Relaxed point defects in Sb3SeBr7 (P3m1)

Each is one defect in a periodic cell, named by the atoms that it adds and removes. Nearby atoms may have rearranged, and its site needn't be the most stable one. Unless it was free, the lattice is the bulk crystal's, which may come from another functional.

Br in place of one Sb atom (Br36Sb14Se5, charge -1, atomic moments summing to 0.8 μB), loosely relaxed in r2SCAN+rVV10:
55
Lattice="4.0078 -6.9418 6.3714 12.0235 6.9418 0 4.0078 6.9418 12.7427" pbc="T T T"
Se 12.087 6.86 1.52
Br 4.025 0.021 1.643
Br 5.974 3.529 1.57
Br 8.067 4.668 4.432
Br 10.006 1.163 4.627
Br 1.885 1.083 4.697
Br 6.025 1.163 4.66
Br 11.946 4.682 4.769
Br 3.808 -2.19 4.877
Sb 10.06 5.697 6.127
Sb 9.976 -1.183 6.231
Sb 8.033 2.189 6.32
Sb 3.992 -4.617 6.405
Sb 5.973 -1.125 6.37
Br 13.986 10.299 7.761
Br 6.077 -3.491 7.921
Se 8.151 0.003 7.856
Br 12.128 0.009 7.859
Br 10.079 3.445 7.867
Br 6.029 3.456 7.927
Br 13.408 6.079 7.904
Br 7.923 6.948 7.903
Br 4.489 0.128 8.037
Se 11.496 7.326 7.96
Br 14.239 3.055 8.114
Br 16.063 4.824 10.788
Br 8.138 4.525 10.908
Br 7.962 -2.25 11.018
Br 13.943 1.009 10.965
Br 4.108 4.607 11.03
Br 6.096 1.214 11.145
Br 10.033 1.151 11.107
Br 12.004 4.65 11.096
Br 13.972 8.126 11.061
Br 9.977 8.084 11.175
Sb 16.098 2.289 12.362
Sb 6.076 -1.108 12.689
Sb 5.989 5.828 12.678
Sb 12.071 9.222 12.726
Sb 9.975 -1.109 12.752
Sb 8.05 2.292 12.844
Sb 10.065 5.815 12.812
Sb 13.963 5.787 12.775
Br 13.947 3.487 14.239
Se 8.041 -0.069 14.331
Se 12.059 6.953 14.331
Br 16.02 6.959 14.324
Br 14.091 10.36 14.28
Br 6.051 3.378 14.401
Br 10.056 3.491 14.455
Br 16.128 4.527 17.18
Br 10.136 1.013 17.408
Br 12.174 4.591 17.361
Br 18.056 8.087 17.432
Sb 18.13 5.835 19.066

Br in place of one Sb atom (Br36Sb14Se5, charge -3, atomic moments summing to 0.8 μB), relaxed in r2SCAN+rVV10:
55
Lattice="4.0078 -6.9418 6.3714 12.0235 6.9418 0 4.0078 6.9418 12.7427" pbc="T T T"
Br 5.754 3.49 1.549
Se 11.992 7.027 1.529
Br 3.999 0.064 1.582
Br 4.598 -2.777 4.015
Br 1.973 1.409 4.525
Br 11.718 4.474 4.545
Br 9.82 1.119 4.612
Br 7.965 4.662 4.617
Br 13.771 1.208 4.832
Br 5.846 1.336 4.784
Br 14.815 5.261 5.904
Sb 9.747 -1.263 6.309
Sb 12.304 8.912 6.349
Sb 13.987 -1.046 6.432
Sb 8.024 2.285 6.367
Sb 10.439 5.663 6.407
Sb 5.624 -0.875 6.528
Sb 15.622 2.564 6.598
Se 12.451 6.713 7.734
Se 7.881 -0.057 7.869
Br 10.153 3.147 7.949
Br 14.253 10.403 7.939
Br 5.782 -3.314 7.99
Br 6.12 3.58 8.04
Br 7.894 7.114 8
Br 12.127 -0.125 8.072
Br 4.319 0.411 8.315
Br 13.908 3.033 8.446
Br 8.023 4.606 10.906
Br 10.067 8.118 10.939
Br 4.048 4.724 11.024
Br 11.974 4.706 11.012
Br 16.022 4.731 11.013
Br 7.885 -2.184 11.07
Br 10.001 1.169 11.108
Br 13.965 8.262 11.059
Br 14.13 0.982 11.231
Br 6.044 1.256 11.197
Sb 12.049 9.203 12.646
Sb 10.068 5.84 12.674
Sb 5.883 5.948 12.679
Sb 6.129 -1.18 12.773
Sb 10.111 -0.961 12.842
Sb 7.891 2.307 12.875
Sb 14.008 5.751 12.86
Br 10.309 3.515 14.156
Se 11.968 6.995 14.276
Br 14.003 10.341 14.291
Se 8.016 0.038 14.382
Br 5.905 3.261 14.399
Br 13.946 3.616 14.362
Br 15.877 6.975 14.403
Br 16.029 4.649 17.241
Br 10.051 1.078 17.523
Br 12.041 4.598 17.461

Se in place of one Br atom (Br34Sb15Se6, charge -1), relaxed in r2SCAN+rVV10:
55
Lattice="4.0078 -6.9418 6.3714 12.0235 6.9418 0 4.0078 6.9418 12.7427" pbc="T T T"
Br 5.96 3.464 1.547
Se 12.023 6.929 1.584
Br 4.069 -2.353 4.535
Br 8.01 4.545 4.504
Br 5.968 1.147 4.75
Br 1.986 1.184 4.719
Br 9.972 1.177 4.704
Br 12.07 4.628 4.692
Sb 4.016 -4.701 6.389
Sb 6.05 -1.124 6.401
Sb 9.963 -1.118 6.375
Sb 7.998 2.28 6.361
Sb 10.112 5.826 6.367
Sb 13.939 5.824 6.396
Br 10.028 3.447 7.938
Br 8.071 6.979 7.923
Br 6.028 -3.49 7.998
Br 4.003 0.012 8.011
Se 8.016 0.001 7.958
Br 12.012 0.023 7.967
Br 14.022 3.435 7.964
Br 5.951 3.488 7.954
Se 12.02 6.803 7.97
Br 14.05 10.395 7.975
Br 7.948 4.67 10.875
Br 10.053 8.114 11.045
Br 7.972 -2.296 11.085
Br 6.011 1.126 11.09
Br 10.019 1.155 11.051
Br 14.064 1.191 11.068
Br 3.981 4.643 11.071
Br 12.071 4.614 11.092
Se 16.037 4.632 11.111
Br 14.035 8.044 11.069
Sb 5.971 -1.182 12.702
Sb 16.034 2.368 12.694
Sb 5.986 5.791 12.737
Sb 10.113 5.824 12.743
Sb 14.078 5.757 12.7
Sb 12.011 9.147 12.743
Sb 14.083 12.735 12.749
Sb 9.948 -1.096 12.752
Sb 8.036 2.219 12.755
Se 8.147 0.072 14.346
Br 6.015 3.411 14.338
Br 10.092 3.494 14.309
Br 14.014 3.457 14.346
Br 7.995 6.946 14.317
Se 11.904 7.01 14.339
Br 16.028 6.985 14.332
Br 14.08 10.381 14.317
Br 16.025 4.699 17.268
Br 10.048 1.13 17.491
Br 12.005 4.666 17.457
Br 18.066 8.09 17.462

Se in place of one Sb atom (Br35Sb14Se6, charge +1), loosely relaxed in r2SCAN+rVV10:
55
Lattice="4.0078 -6.9418 6.3714 12.0235 6.9418 0 4.0078 6.9418 12.7427" pbc="T T T"
Br 4.012 0.047 1.577
Br 6.035 3.43 1.6
Se 12.019 6.957 1.58
Br 8.125 4.706 4.54
Br 3.936 -2.256 4.619
Br 6.008 1.13 4.698
Br 10.017 1.127 4.716
Br 2.032 0.975 4.81
Br 12.197 4.699 4.786
Sb 4.018 -4.671 6.309
Sb 6.054 -1.163 6.327
Sb 9.987 -1.098 6.392
Sb 7.988 2.214 6.378
Sb 10.041 5.768 6.368
Sb 12.037 9.233 6.38
Se 13.863 5.869 6.478
Br 6.055 -3.499 7.926
Br 3.745 -0.051 7.925
Br 11.982 0.051 7.938
Br 5.961 3.423 7.947
Br 10.016 3.432 7.946
Br 13.911 3.684 7.891
Se 8.01 0.015 7.953
Se 12.193 6.826 7.956
Br 8.123 6.942 7.96
Br 14.069 10.436 7.958
Br 16.058 4.469 10.909
Br 8.022 4.635 10.913
Br 10.098 8.08 11.049
Br 8.086 -2.291 11.074
Br 14.077 1.145 11.102
Br 6.017 1.157 11.066
Br 10.013 1.158 11.105
Br 12.03 4.633 11.107
Br 4.002 4.654 11.085
Br 14.06 8.053 11.107
Sb 9.945 -1.145 12.74
Sb 8.026 2.267 12.719
Sb 13.963 5.831 12.739
Sb 14.11 12.757 12.733
Sb 6.069 -1.1 12.756
Sb 5.955 5.821 12.773
Sb 10.075 5.82 12.751
Sb 12.034 9.212 12.764
Se 8.016 -0.004 14.318
Br 14.058 3.38 14.331
Br 5.979 3.515 14.317
Br 10.023 3.457 14.33
Se 12.054 6.926 14.333
Br 16.08 6.97 14.326
Br 14.088 10.417 14.332
Br 16.015 4.615 17.291
Br 9.95 1.23 17.434
Br 18.052 8.108 17.437
Br 11.927 4.651 17.456

Sb in place of one Br atom (Br34Sb16Se5, charge +2), relaxed in r2SCAN+rVV10:
55
Lattice="4.0078 -6.9418 6.3714 12.0235 6.9418 0 4.0078 6.9418 12.7427" pbc="T T T"
Sb 10.025 5.725 0.105
Br 5.82 3.584 1.555
Br 10.054 3.559 1.597
Se 11.847 6.875 1.653
Br 8.024 4.906 4.508
Br 10.117 1.153 4.588
Br 6.179 1.304 4.604
Br 3.898 -2.296 4.75
Br 7.881 -2.29 4.841
Br 2.082 1.006 4.783
Br 14.277 1.369 4.786
Br 11.902 4.73 4.817
Sb 7.949 2.352 6.17
Sb 12.039 9.168 6.22
Sb 9.976 -1.029 6.256
Sb 10.13 5.803 6.464
Sb 14.088 5.83 6.541
Sb 3.833 -4.673 6.593
Sb 6.221 -1.202 6.73
Br 6.033 3.435 7.793
Br 12.027 0.013 7.914
Se 8.13 0.206 7.901
Br 13.671 3.275 7.866
Se 11.999 7.189 7.948
Br 7.629 7.009 7.965
Br 14.191 10.514 8.006
Br 3.897 0.13 8.106
Br 10.098 3.7 8.078
Sb 6.91 -3.437 8.646
Br 16.573 3.931 9.752
Br 7.961 -2.246 10.704
Br 14.154 1.244 11.029
Br 12.172 4.582 10.992
Br 7.874 4.702 10.967
Br 5.916 1.243 11.085
Br 9.959 1.232 11.074
Br 4.17 4.739 11.109
Br 10.02 8.049 11.1
Br 13.899 8.167 11.089
Sb 11.939 9.094 12.597
Sb 10.002 -1.01 12.651
Sb 7.773 2.254 12.693
Sb 13.912 5.583 12.655
Sb 5.912 5.842 12.777
Sb 5.818 -1.158 12.929
Sb 10.043 5.628 12.923
Se 7.813 -0.054 14.224
Br 13.912 3.394 14.232
Br 5.887 3.427 14.336
Se 12.194 6.703 14.257
Br 9.965 3.441 14.452
Br 8.342 6.919 14.479
Br 16.137 6.936 14.528
Br 15.909 4.402 17.267
Br 10.037 1.271 17.726

Sb in place of one Br atom (Br34Sb16Se5, charge +4), loosely relaxed in r2SCAN+rVV10:
55
Lattice="4.0078 -6.9418 6.3714 12.0235 6.9418 0 4.0078 6.9418 12.7427" pbc="T T T"
Se 11.87 6.877 1.546
Br 9.955 3.552 1.608
Br 3.9 0.125 1.677
Br 5.989 3.433 1.761
Sb 3.96 2.34 3.205
Br 6.148 0.997 4.549
Br 3.839 -2.27 4.641
Br 1.776 1.199 4.594
Br 10.095 1.06 4.685
Br 13.917 1.337 4.726
Br 7.983 4.932 4.674
Br 7.957 -2.308 4.781
Br 11.833 4.782 4.838
Sb 3.799 -4.748 6.253
Sb 9.914 -1.006 6.252
Sb 6.055 -1.062 6.394
Sb 10.041 6.031 6.353
Sb 13.896 -1.172 6.479
Sb 8.087 2.433 6.59
Sb 13.977 5.855 6.562
Se 8.009 0.08 7.925
Br 3.995 0.105 7.99
Br 12.041 0.064 7.974
Br 6.076 3.399 8.033
Se 12.009 7.304 7.981
Br 14.054 10.444 7.995
Br 10.011 3.346 8.066
Br 7.742 7.117 8.104
Br 5.941 -3.339 8.208
Br 13.858 3.801 8.192
Br 8.083 4.622 10.937
Br 7.977 -2.123 11.015
Br 5.88 1.193 11.096
Br 4.009 4.6 11.057
Br 11.878 4.62 11.095
Br 10.003 8.054 11.092
Br 13.983 8.141 11.086
Br 9.934 1.194 11.209
Br 13.924 1.204 11.179
Sb 12.028 9.119 12.606
Sb 5.911 -1.005 12.721
Sb 5.699 5.728 12.701
Sb 10.073 5.705 12.687
Sb 14.014 5.761 12.728
Sb 7.877 2.323 12.774
Sb 9.999 -0.962 12.878
Sb 16.031 2.495 12.895
Se 12.217 6.792 14.234
Se 7.71 0.005 14.319
Br 5.805 3.551 14.332
Br 15.95 6.976 14.343
Br 9.888 3.438 14.356
Br 13.935 3.507 14.383
Br 15.943 4.463 17.247
Br 9.717 1.29 17.437

Sb in place of one Br atom (Br34Sb16Se5, charge -2), relaxed in r2SCAN+rVV10:
55
Lattice="4.0078 -6.9418 6.3714 12.0235 6.9418 0 4.0078 6.9418 12.7427" pbc="T T T"
Br 5.87 3.542 1.548
Br 3.878 -0.003 1.61
Se 12.015 6.903 1.566
Br 4.097 -2.399 4.507
Br 7.999 4.52 4.48
Br 1.965 1.135 4.746
Br 5.893 1.138 4.75
Br 9.936 1.22 4.687
Br 12.121 4.596 4.659
Sb 4.018 -4.735 6.37
Sb 6.024 -1.108 6.373
Sb 9.945 -1.102 6.378
Sb 7.977 2.304 6.352
Sb 10.136 5.807 6.395
Sb 13.91 5.783 6.38
Se 7.984 0.01 7.941
Br 14.001 3.293 7.924
Br 6.064 -3.526 7.954
Br 11.999 0.008 7.97
Br 4.01 0.076 7.974
Br 9.97 3.348 7.957
Br 5.933 3.518 7.969
Se 12.039 6.618 8.011
Br 8.208 6.989 7.953
Br 14.06 10.391 7.998
Sb 16.036 4.636 10.819
Br 7.932 4.682 10.864
Br 10.054 8.163 11.038
Br 8.016 -2.251 11.125
Br 6.072 1.146 11.123
Br 14.078 1.137 11.102
Br 10.07 1.168 11.053
Br 3.943 4.613 11.055
Br 13.98 8.062 11.101
Br 12.039 4.637 11.153
Sb 5.917 -1.2 12.696
Sb 16.037 2.436 12.699
Sb 14.139 5.735 12.706
Sb 5.997 5.762 12.73
Sb 14.077 12.702 12.736
Sb 9.972 -1.062 12.78
Sb 8.096 2.217 12.78
Sb 10.111 5.857 12.791
Sb 11.964 9.151 12.755
Br 6.045 3.381 14.34
Br 10.17 3.578 14.342
Br 16.033 7.03 14.348
Br 14.098 10.398 14.321
Se 8.307 0.16 14.398
Br 14.018 3.463 14.377
Se 11.76 7.118 14.395
Br 16 4.741 17.256
Br 11.997 4.701 17.433
Br 18.091 8.07 17.427
Br 10.096 1.098 17.498

Sb in place of one Br atom (Br34Sb16Se5, charge -4), relaxed in r2SCAN+rVV10:
55
Lattice="4.0078 -6.9418 6.3714 12.0235 6.9418 0 4.0078 6.9418 12.7427" pbc="T T T"
Br 5.901 3.404 1.513
Se 11.991 6.879 1.616
Br 3.862 -0.09 1.797
Sb 5.822 1.258 4.425
Br 7.974 4.578 4.433
Br 4.14 -2.529 4.493
Br 11.979 4.65 4.633
Br 10.182 1.126 4.677
Br 2.044 1.37 4.713
Sb 7.79 2.271 6.016
Sb 6.114 -0.876 6.145
Sb 9.944 -1.007 6.338
Sb 4.176 -4.67 6.363
Sb 14.081 -1.105 6.37
Sb 10.188 5.769 6.396
Sb 13.954 5.854 6.396
Br 13.876 3.391 7.644
Se 8.064 0.031 7.857
Se 12.116 6.866 7.89
Br 5.957 -3.738 8.011
Br 12.08 0.068 7.98
Br 10.232 3.579 7.996
Br 8.107 7.127 8.01
Br 3.867 -0.1 8.054
Br 6.112 3.78 8.152
Br 14.544 10.19 8.414
Br 15.504 4.368 10.5
Br 8.072 4.739 10.941
Br 13.991 1.053 10.989
Br 9.897 1.24 11.01
Br 10.084 8.148 11
Br 6.033 0.997 11.119
Br 4.046 4.639 11.149
Br 11.849 4.677 11.139
Br 14.024 8.164 11.124
Br 7.925 -2.45 11.308
Sb 16.194 2.728 12.447
Sb 7.899 2.062 12.648
Sb 11.974 9.246 12.712
Sb 10.035 5.763 12.765
Sb 5.948 5.716 12.919
Sb 13.953 5.889 12.853
Sb 5.963 -1.909 13.024
Sb 10.075 -0.989 12.974
Br 10.12 3.557 14.273
Br 14.009 3.583 14.312
Br 14.022 10.356 14.334
Se 8.267 0.16 14.427
Br 5.848 3.365 14.403
Br 15.889 6.915 14.385
Se 12.018 6.981 14.355
Br 16.101 4.552 17.228
Br 12.166 4.667 17.381
Br 18.066 7.935 17.352
Br 10.169 1.1 17.571

Sb in place of one Br atom (Br34Sb16Se5, charge +3, atomic moments summing to 0.5 μB), loosely relaxed in r2SCAN+rVV10:
55
Lattice="4.0078 -6.9418 6.3714 12.0235 6.9418 0 4.0078 6.9418 12.7427" pbc="T T T"
Br 6.12 3.425 1.691
Se 11.82 6.811 1.72
Br 4.211 -0.16 1.872
Br 8.137 4.868 4.53
Br 7.993 -2.098 4.642
Br 10.188 1.158 4.72
Br 3.802 -2.314 4.832
Br 5.876 0.931 4.836
Br 11.901 4.793 4.843
Br 2.054 1.006 4.852
Sb 10.054 -1.002 6.245
Sb 10.042 5.972 6.301
Sb 8.025 2.362 6.399
Sb 6.183 -1.112 6.47
Sb 14.01 5.914 6.605
Sb 15.588 2.309 6.728
Br 12.074 -0.018 7.89
Se 8.081 0.149 7.914
Br 5.982 3.448 7.872
Br 14.026 10.496 7.906
Br 4.031 0.105 8.045
Br 13.424 3.304 7.995
Br 9.839 3.451 7.984
Br 7.538 6.951 7.965
Se 11.962 7.328 7.957
Sb 7.269 -3.721 8.366
Br 4.74 -3.387 9.188
Br 7.897 -2.484 10.741
Br 12.006 4.627 11.034
Br 8.033 4.67 11.03
Br 13.983 8.146 10.978
Br 9.907 1.249 11.092
Br 13.984 1.185 11.087
Br 5.94 1.256 11.051
Br 4.218 4.786 11.1
Br 9.937 8.012 11.179
Sb 5.844 -1.036 12.629
Sb 13.932 5.677 12.584
Sb 12.073 9.119 12.583
Sb 9.921 -1.127 12.666
Sb 7.971 2.288 12.692
Sb 16.089 2.39 12.718
Sb 14.093 12.651 12.74
Sb 10.043 5.737 12.858
Sb 5.889 5.88 12.969
Se 7.79 -0.149 14.141
Br 13.936 3.502 14.238
Se 12.285 6.835 14.218
Br 14.092 10.364 14.235
Br 16.115 6.989 14.278
Br 9.948 3.357 14.39
Br 5.873 3.638 14.381
Br 15.94 4.561 17.211
Br 18.198 8.163 17.478
Br 10.337 1.911 18.6

Sb in place of one Br atom (Br34Sb16Se5, charge +1, atomic moments summing to 0.6 μB), loosely relaxed in r2SCAN+rVV10:
55
Lattice="4.0078 -6.9418 6.3714 12.0235 6.9418 0 4.0078 6.9418 12.7427" pbc="T T T"
Br 10.032 3.537 1.598
Br 5.883 3.622 1.563
Se 11.91 6.904 1.635
Br 4.205 -0.034 1.695
Br 6.209 1.427 4.493
Br 7.991 4.865 4.54
Br 3.807 -2.421 4.623
Br 10.037 1.218 4.617
Br 2.007 1.059 4.748
Br 7.954 -2.398 4.814
Br 11.965 4.711 4.791
Sb 7.999 2.281 6.14
Sb 9.887 -1.131 6.323
Sb 12.022 9.175 6.298
Sb 14.022 -1.124 6.431
Sb 13.967 5.753 6.43
Sb 3.978 -4.715 6.483
Sb 6.014 -1.147 6.5
Sb 10.048 5.822 6.513
Se 7.976 0.09 7.864
Br 12.034 0.05 7.925
Br 13.831 3.378 7.904
Br 6.018 3.49 7.864
Br 4.005 0.116 7.972
Br 7.935 7.022 8.046
Se 12.01 7.134 7.964
Br 14.19 10.483 8.039
Br 10.138 3.703 8.067
Sb 6.226 -3.528 8.246
Br 16.601 4.247 10.012
Br 7.952 4.676 10.976
Br 8.051 -2.254 11.118
Br 5.997 1.171 11.078
Br 9.927 1.243 11.083
Br 14.12 1.308 11.09
Br 12.118 4.635 11.084
Br 4.126 4.674 11.133
Br 10.049 8.06 11.145
Br 13.988 8.171 11.122
Sb 7.921 2.218 12.673
Sb 12.05 9.168 12.664
Sb 6.028 -1.227 12.826
Sb 9.994 -1.109 12.779
Sb 5.921 5.738 12.827
Sb 10.105 5.706 12.833
Sb 14.035 5.672 12.774
Se 7.847 -0.042 14.301
Br 13.939 3.442 14.325
Br 5.844 3.49 14.335
Se 12.227 6.759 14.294
Br 10.01 3.411 14.369
Br 16.039 6.901 14.451
Br 15.98 4.433 17.285
Br 18.102 8.163 17.482
Br 9.957 1.282 17.6

Sb in place of one Br atom (Br34Sb16Se5, charge -1, atomic moments summing to 0.6 μB), relaxed in r2SCAN+rVV10:
55
Lattice="4.0078 -6.9418 6.3714 12.0235 6.9418 0 4.0078 6.9418 12.7427" pbc="T T T"
Sb 10.09 5.802 0.034
Br 5.961 3.4 1.538
Br 4.025 0.004 1.617
Se 12.022 6.907 1.596
Br 4.109 -2.419 4.525
Br 7.975 4.458 4.49
Br 12.132 4.591 4.648
Br 5.952 1.078 4.719
Br 9.964 1.154 4.74
Br 1.908 1.208 4.77
Sb 4.029 -4.709 6.382
Sb 6.029 -1.107 6.409
Sb 9.938 -1.115 6.396
Sb 7.974 2.296 6.382
Sb 10.13 5.793 6.356
Sb 13.901 5.781 6.377
Br 13.983 3.341 7.912
Br 9.977 3.361 7.944
Br 8.202 6.993 7.919
Se 7.994 -0.018 7.977
Br 12.057 0.003 7.989
Br 4.024 0.102 7.954
Br 5.957 3.503 7.988
Se 12.017 6.617 7.985
Br 14.017 10.384 8.013
Br 6.022 -3.502 8.071
Sb 16.033 4.658 10.81
Br 7.966 4.72 10.867
Br 10.045 1.134 11.043
Br 14 8.087 11.019
Br 10.082 8.172 10.997
Br 14.069 1.151 11.082
Br 12.004 4.612 11.08
Br 4.04 4.653 11.083
Br 7.921 -2.257 11.199
Br 6.039 1.129 11.153
Sb 15.995 2.428 12.701
Sb 10.062 5.819 12.712
Sb 14.015 5.796 12.68
Sb 12.003 9.22 12.667
Sb 5.891 -1.195 12.752
Sb 9.975 -1.057 12.798
Sb 8.075 2.2 12.78
Sb 6 5.77 12.758
Br 6.044 3.37 14.348
Br 10.144 3.587 14.302
Br 13.906 3.616 14.328
Se 11.988 6.991 14.255
Br 15.819 7.019 14.333
Br 14.097 10.414 14.303
Se 8.326 0.172 14.422
Br 15.996 4.703 17.259
Br 18.118 8.099 17.442
Br 12.028 4.665 17.488
Br 10.12 1.13 17.553
